Relaxed point defects in Cd8Te7Se (F-43m)

Each is one defect in a periodic cell, named by the atoms that it adds and removes. Nearby atoms may have rearranged, and its site needn't be the most stable one. Unless it was free, the lattice is the bulk crystal's, which may come from another functional.

Co in place of one Cd atom (Cd31CoSe4Te28, charge +1, atomic moments summing to 3.4 μB), relaxed in HSE06:
64
Lattice="0 12.9314 0 -12.9314 0 0 0 0 12.9314" pbc="T T T"
Se -6.476 -0.001 0.003
Te -3.24 3.225 0.015
Te -6.495 6.439 0.007
Se -0.004 6.458 0.003
Te -9.708 9.696 0.015
Te -12.841 0.094 0.099
Te -9.806 3.128 0.096
Co -11.322 1.611 1.632
Cd -4.914 1.553 1.554
Cd -8.126 4.809 1.615
Cd -1.518 4.874 1.556
Cd -11.381 8.02 1.552
Cd -4.836 8.098 1.617
Cd -8.059 11.418 1.556
Cd -1.581 11.352 1.608
Te -9.793 0.075 3.139
Te -12.859 3.14 3.138
Te -3.235 0.013 3.228
Te -6.456 3.231 3.227
Te -3.224 6.428 3.216
Te -9.704 6.479 3.227
Te -12.919 9.698 3.229
Te -6.506 9.71 3.215
Cd -8.124 1.623 4.803
Cd -11.311 4.81 4.804
Cd -1.616 8.093 4.835
Cd -4.841 11.318 4.835
Cd -1.518 1.571 4.872
Cd -4.912 4.908 4.902
Cd -8.026 8.023 4.901
Cd -11.363 11.417 4.873
Te -6.489 0.009 6.441
Te -3.225 3.221 6.433
Te -12.925 6.444 6.44
Te -9.712 9.709 6.434
Te -9.704 3.23 6.484
Se -6.477 6.458 6.461
Te -3.243 9.691 6.475
Se -0.009 12.925 6.462
Cd -11.382 1.552 8.014
Cd -8.024 4.91 8.026
Cd -4.918 8.017 8.017
Cd -1.556 11.377 8.026
Cd -4.842 1.624 8.084
Cd -1.618 4.847 8.081
Cd -11.309 8.091 8.083
Cd -8.088 11.318 8.082
Te -9.699 0.017 9.694
Te -3.223 0.002 9.714
Te -12.918 3.237 9.693
Te -6.509 3.216 9.722
Te -9.718 6.425 9.723
Te -3.237 6.478 9.698
Te -6.455 9.698 9.699
Te -0.001 9.71 9.713
Cd -1.58 1.621 11.341
Cd -4.836 4.844 11.309
Cd -8.09 8.099 11.309
Cd -11.314 11.353 11.34
Cd -8.065 1.568 11.42
Cd -11.367 4.87 11.42
Cd -1.548 8.027 11.373
Cd -4.907 11.387 11.374
Te -3.223 9.71 12.926

Co in place of one Cd atom (Cd31CoSe4Te28, atomic moments summing to 2.7 μB), relaxed in HSE06:
64
Lattice="0 12.9314 0 -12.9314 0 0 0 0 12.9314" pbc="T T T"
Te -3.239 3.231 0.015
Te -6.486 6.447 0.006
Se -0.005 6.458 0.002
Te -9.703 9.695 0.015
Se -6.476 12.929 0.002
Te -12.843 0.09 0.087
Te -9.809 3.124 0.096
Co -11.33 1.603 1.63
Cd -4.91 1.554 1.552
Cd -8.122 4.811 1.608
Cd -1.531 4.878 1.561
Cd -11.38 8.023 1.552
Cd -4.846 8.089 1.614
Cd -1.595 11.339 1.607
Cd -8.055 11.403 1.56
Te -9.79 0.084 3.142
Te -12.849 3.143 3.142
Te -3.235 0.013 3.23
Te -6.454 3.233 3.227
Te -3.223 6.438 3.224
Te -9.702 6.48 3.227
Te -12.919 9.7 3.231
Te -6.496 9.711 3.224
Cd -8.113 1.628 4.811
Cd -11.308 4.821 4.812
Cd -1.62 8.089 4.839
Cd -4.845 11.312 4.839
Cd -1.528 1.569 4.874
Cd -4.907 4.912 4.904
Cd -8.023 8.028 4.903
Cd -11.364 11.407 4.874
Te -6.484 0.008 6.447
Te -3.225 3.223 6.437
Te -12.926 6.45 6.448
Te -9.711 9.71 6.438
Te -9.705 3.23 6.481
Se -6.474 6.461 6.467
Te -3.237 9.696 6.481
Se -0.005 12.929 6.461
Cd -11.38 1.555 8.016
Cd -8.027 4.908 8.029
Cd -4.912 8.023 8.017
Cd -1.557 11.376 8.021
Cd -4.846 1.622 8.084
Cd -1.623 4.846 8.08
Cd -11.312 8.088 8.083
Cd -8.088 11.314 8.08
Te -9.703 0.017 9.697
Te -12.918 3.233 9.697
Te -6.5 3.219 9.716
Te -9.715 6.435 9.717
Te -3.237 6.48 9.697
Te -6.454 9.699 9.697
Te -0.008 9.713 9.714
Te -3.22 12.925 9.713
Cd -1.593 1.624 11.334
Cd -4.848 4.847 11.303
Cd -8.086 8.087 11.304
Cd -11.309 11.34 11.334
Cd -8.061 1.569 11.408
Cd -11.365 4.873 11.408
Cd -1.554 8.024 11.37
Cd -4.909 11.38 11.371
Te -3.224 9.71 12.921

Co in place of one Cd atom (Cd31CoSe4Te28, charge -1, atomic moments summing to 1.9 μB), relaxed in HSE06:
64
Lattice="0 12.9314 0 -12.9314 0 0 0 0 12.9314" pbc="T T T"
Te -9.764 3.171 0.048
Te -3.234 3.223 0.017
Se -0.009 6.446 0.01
Te -6.472 6.461 0.002
Te -9.711 9.701 0.018
Se -6.487 12.925 0.01
Te -12.819 0.114 0.148
Cd -4.914 1.554 1.558
Co -11.255 1.68 1.557
Cd -8.116 4.818 1.595
Cd -1.495 4.829 1.608
Cd -11.38 8.02 1.557
Cd -4.839 8.093 1.617
Cd -8.103 11.439 1.608
Cd -1.578 11.356 1.582
Te -9.855 0.11 3.114
Te -12.824 3.079 3.114
Te -3.234 0.009 3.235
Te -6.472 3.224 3.24
Te -3.226 6.43 3.221
Te -9.71 6.463 3.24
Te -12.925 9.7 3.235
Te -6.503 9.707 3.22
Cd -8.163 1.575 4.779
Cd -11.359 4.772 4.779
Cd -1.619 8.081 4.834
Cd -4.853 11.314 4.834
Cd -1.506 1.593 4.858
Cd -4.912 4.903 4.899
Cd -8.032 8.024 4.899
Cd -11.342 11.429 4.858
Te -6.49 0.009 6.448
Te -3.225 3.225 6.438
Te -12.925 6.444 6.449
Te -9.71 9.71 6.438
Te -9.708 3.226 6.473
Se -6.472 6.464 6.466
Te -3.236 9.698 6.479
Se -0.007 12.928 6.469
Cd -11.378 1.556 8.023
Cd -8.032 4.902 8.017
Cd -4.909 8.026 8.018
Cd -1.554 11.38 8.029
Cd -4.84 1.62 8.075
Cd -1.615 4.837 8.085
Cd -11.313 8.094 8.075
Cd -8.097 11.32 8.085
Te -9.711 0.007 9.714
Te -12.927 3.222 9.714
Te -6.487 3.223 9.699
Te -9.71 6.448 9.699
Te -3.234 6.479 9.698
Te -6.455 9.701 9.699
Te -0.006 9.71 9.716
Te -3.225 12.929 9.716
Cd -4.839 4.837 11.31
Cd -8.096 8.094 11.311
Cd -8.055 1.585 11.403
Cd -1.559 1.571 11.38
Cd -11.349 4.879 11.403
Cd -1.546 8.02 11.379
Cd -11.363 11.374 11.38
Cd -4.913 11.388 11.38
Te -3.225 9.708 12.919

Co in place of one Cd atom (Cd31CoSe4Te28, charge +3), relaxed in HSE06:
64
Lattice="0 12.9314 0 -12.9314 0 0 0 0 12.9314" pbc="T T T"
Se -6.46 0.009 0.002
Te -3.233 3.233 0.024
Te -6.519 6.427 0.015
Se -0.007 6.48 0.008
Te -9.713 9.71 0.023
Te -12.728 0.213 0.141
Te -9.979 2.96 0.255
Cd -1.558 4.925 1.506
Cd -8.018 11.394 1.495
Co -11.39 1.557 1.65
Cd -4.905 1.557 1.551
Cd -11.382 8.032 1.55
Cd -4.855 8.098 1.598
Cd -1.604 11.339 1.649
Cd -8.13 4.811 1.657
Te -9.868 0.227 3.008
Te -12.719 3.078 3.014
Te -3.219 0.039 3.217
Te -6.446 3.229 3.213
Te -3.212 6.44 3.221
Te -9.717 6.49 3.215
Te -12.904 9.72 3.214
Te -6.509 9.738 3.221
Cd -8.086 1.684 4.83
Cd -11.269 4.864 4.838
Cd -1.627 8.116 4.834
Cd -4.833 11.323 4.833
Cd -1.531 1.539 4.881
Cd -4.908 4.936 4.917
Cd -8.02 8.042 4.912
Cd -11.424 11.421 4.88
Te -6.497 0.012 6.429
Te -3.205 3.229 6.415
Te -0.008 6.452 6.433
Te -9.725 9.747 6.41
Se -0.001 0.021 6.454
Te -9.722 3.226 6.473
Se -6.487 6.466 6.465
Te -3.244 9.707 6.472
Cd -11.381 1.556 8.011
Cd -8.025 4.924 8.035
Cd -4.915 8.028 8.009
Cd -1.569 11.381 8.003
Cd -4.855 1.647 8.079
Cd -1.636 4.864 8.081
Cd -11.298 8.096 8.081
Cd -8.08 11.307 8.072
Te -9.714 0.03 9.692
Te -12.908 3.229 9.691
Te -6.531 3.216 9.741
Te -9.735 6.415 9.744
Te -3.247 6.483 9.697
Te -6.461 9.701 9.693
Te -0.024 9.728 9.712
Te -3.217 12.93 9.712
Cd -1.636 1.688 11.284
Cd -4.859 4.862 11.294
Cd -8.081 8.086 11.289
Cd -11.26 11.302 11.282
Cd -8.049 1.501 11.403
Cd -11.445 4.893 11.41
Cd -1.574 8.032 11.36
Cd -4.907 11.37 11.355
Te -3.205 9.739 12.923
